Relaxed surfaces of Na3PS4 (P-421c)

Miller indices refer to the conventional cell with roughly a = 6.9 Å, c = 7.0 Å. A slab's termination, or an adsorbate's site, needn't be the most stable one. Unless it was free, the lattice is the bulk crystal's, which may come from another functional.

A (101) slab (18 Na, 6 P and 24 S atoms), relaxed in r2SCAN+rVV10:
48
Lattice="6.8702 0 0 0 9.8457 0 0 0 29.5835" pbc="T T F"
Na 0.001 9.684 7.897
S 0.796 2.511 8.024
Na 6.819 5.243 7.954
S 5.028 7.481 8.14
Na 3.37 2.22 9.268
S 2.289 5.884 9.41
S 2.393 9.205 9.453
P 3.536 7.498 9.579
P 6.825 2.505 9.906
S 5.555 4.105 10.035
S 5.737 0.785 10.179
Na 0.108 7.681 10.367
S 1.41 2.611 11.36
S 4.428 7.435 11.449
Na 3.351 4.731 11.807
Na 3.423 0.271 12.081
Na 6.795 4.842 12.535
Na 0.024 0.548 12.774
S 1.006 7.565 13.022
S 4.774 2.606 13.231
Na 3.455 7.27 14.248
S 2.316 4.417 14.594
S 2.157 1.073 14.695
P 3.422 2.692 14.769
P 6.857 7.541 14.815
S 5.592 9.16 14.889
S 5.751 5.815 14.989
Na 0.019 2.962 15.336
S 1.339 7.627 16.353
S 4.441 2.668 16.561
Na 3.459 9.684 16.81
Na 3.36 5.391 17.049
Na 6.858 0.116 17.503
Na 6.786 5.501 17.776
S 0.992 2.797 18.134
S 4.845 7.622 18.223
Na 3.543 2.551 19.217
S 2.302 9.447 19.404
S 2.12 6.128 19.548
P 3.39 7.727 19.678
P 0.101 2.734 20.005
S 5.828 1.027 20.13
S 5.724 4.348 20.173
Na 6.805 8.012 20.316
S 1.593 2.752 21.443
Na 3.384 4.99 21.629
S 4.231 7.722 21.559
Na 3.436 0.549 21.686

A (101) slab (18 Na, 6 P and 24 S atoms), relaxed in r2SCAN+rVV10 with the first 19 atoms held:
48
Lattice="6.8702 0 0 0 9.8457 0 0 0 29.1932" pbc="T T F"
Na 3.435 4.651 11.941
Na 3.435 0.129 12.331
Na 0 5.052 12.331
Na 0 0.53 12.721
S 1.049 7.659 13.024
S 4.758 2.546 13.22
Na 3.435 7.177 14.401
S 2.112 1.081 14.724
S 2.386 4.419 14.664
P 3.435 2.655 14.792
P 0 7.578 14.792
S 5.821 5.813 14.92
S 5.547 9.151 14.86
Na 0 3.055 15.182
S 1.323 7.687 16.363
S 4.484 2.573 16.559
Na 3.435 9.703 16.862
Na 0 0.258 17.252
Na 3.435 5.181 17.252
Na 3.748 4.792 7.66
Na 0.308 9.711 7.669
S 1.118 2.592 7.944
Na 0.173 5.328 7.929
S 4.965 7.342 8.035
S 2.487 9.2 9.459
Na 3.47 1.969 9.611
S 2.27 5.911 9.582
P 3.611 7.496 9.624
P 0.081 2.491 9.75
S 5.544 4.011 9.768
S 5.927 0.722 9.907
Na 0.199 7.873 10.413
S 1.348 2.678 11.332
S 4.566 7.419 11.419
Na 6.791 5.664 17.825
S 1 2.985 17.907
S 4.736 7.633 18.088
S 2.244 9.482 19.372
S 2.029 6.208 19.544
Na 3.268 2.231 19.554
P 3.353 7.779 19.64
S 5.769 1.036 19.676
P 6.767 2.817 19.678
S 5.336 4.299 19.713
Na 6.773 8.248 20.345
S 1.144 2.952 21.263
S 4.264 7.723 21.439
Na 3.336 5.035 21.593

A (100) slab (12 Na, 4 P and 16 S atoms), relaxed in r2SCAN+rVV10:
32
Lattice="6.8702 0 0 0 7.0525 0 0 0 27.7709" pbc="T T F"
S 2.508 1.403 7.437
S 4.733 5.92 7.619
Na 0.033 0.607 8.504
P 3.469 0.102 8.66
Na 6.853 4.338 8.855
Na 3.463 3.603 8.955
S 2.078 5.985 9.692
S 4.574 1.167 10.058
S 1.06 2.469 10.787
S 5.459 4.702 11.153
Na 6.833 0.045 11.928
P 6.851 3.56 12.161
Na 3.397 6.523 12.151
Na 3.415 2.989 12.282
S 1.253 4.774 13.212
S 5.854 2.317 13.458
S 2.419 1.21 14.313
S 4.688 5.805 14.559
Na 6.85 0.537 15.489
Na 6.832 4.056 15.62
P 3.416 7.018 15.609
Na 3.398 3.481 15.843
S 2.024 5.876 16.617
S 4.495 1.057 16.983
S 1.139 2.359 17.713
S 5.513 4.594 18.078
Na 0.028 6.976 18.816
Na 3.418 6.241 18.916
P 0.034 3.424 19.111
Na 3.468 2.919 19.267
S 1.298 4.659 20.152
S 5.943 2.124 20.334

A (001) slab (12 Na, 4 P and 16 S atoms), relaxed in r2SCAN+rVV10:
32
Lattice="6.8702 0 0 0 6.8702 0 0 0 27.7483" pbc="T T F"
S 4.5 2.1 7.334
S 2.37 4.771 7.334
Na 0 3.435 7.999
P 3.435 3.435 8.454
Na 0 0 8.807
Na 3.435 0 8.986
S 2.108 2.362 9.657
S 4.762 4.508 9.657
S 5.541 1.052 10.976
S 1.33 5.818 10.976
Na 0 3.435 11.542
Na 3.435 3.435 12.046
P 0 0 12.152
Na 3.435 0 12.659
S 1.054 1.325 13.312
S 5.816 5.546 13.312
S 4.489 2.111 14.437
S 2.381 4.76 14.437
Na 0 3.435 15.09
P 3.435 3.435 15.596
Na 0 0 15.703
Na 3.435 0 16.206
S 2.105 2.383 16.772
S 4.765 4.487 16.772
S 5.543 1.073 18.091
S 1.327 5.797 18.091
Na 0 3.435 18.763
Na 3.435 3.435 18.941
P 0 0 19.294
Na 3.435 0 19.749
S 1.065 1.335 20.414
S 5.806 5.535 20.414

A (110) slab (18 Na, 6 P and 24 S atoms), relaxed in r2SCAN+rVV10 with the first 20 atoms held:
48
Lattice="7.0525 0 0 0 9.7159 0 0 0 29.3939" pbc="T T F"
Na 2.967 2.429 12.268
Na 6.493 2.429 12.268
Na 0.559 7.287 12.268
Na 4.086 7.287 12.268
S 4.701 0.193 13.02
S 1.175 4.665 13.02
S 5.878 6.535 14.504
S 2.352 8.039 14.504
Na 0 0 14.697
P 3.526 0 14.697
P 0 4.858 14.697
Na 3.526 4.858 14.697
S 2.352 1.677 14.89
S 5.878 3.181 14.89
S 1.175 5.051 16.374
S 4.701 9.523 16.374
Na 0.559 2.429 17.126
Na 4.086 2.429 17.126
Na 2.967 7.287 17.126
Na 6.493 7.287 17.126
Na 7.027 2.597 7.908
Na 0.151 7.033 7.945
S 0.931 9.67 8.143
S 5.103 4.876 8.187
S 2.374 3.237 9.444
Na 3.367 9.434 9.627
P 3.655 4.819 9.669
S 2.488 6.535 9.718
S 5.564 1.478 9.852
P 6.937 9.691 9.92
S 5.928 7.909 10.137
Na 0.115 4.891 10.296
S 1.178 0.21 11.506
S 4.615 4.654 11.504
S 4.705 5.068 17.888
S 1.089 9.512 17.89
Na 3.641 0.033 19.098
S 2.402 3.051 19.257
P 3.41 4.833 19.474
S 2.037 6.336 19.542
S 6.014 1.677 19.676
P 0.129 9.677 19.725
Na 6.893 4.576 19.767
S 5.901 8.095 19.95
S 1.576 0.018 21.207
S 4.457 4.812 21.251
Na 3.677 2.175 21.449
Na 3.501 7.455 21.486
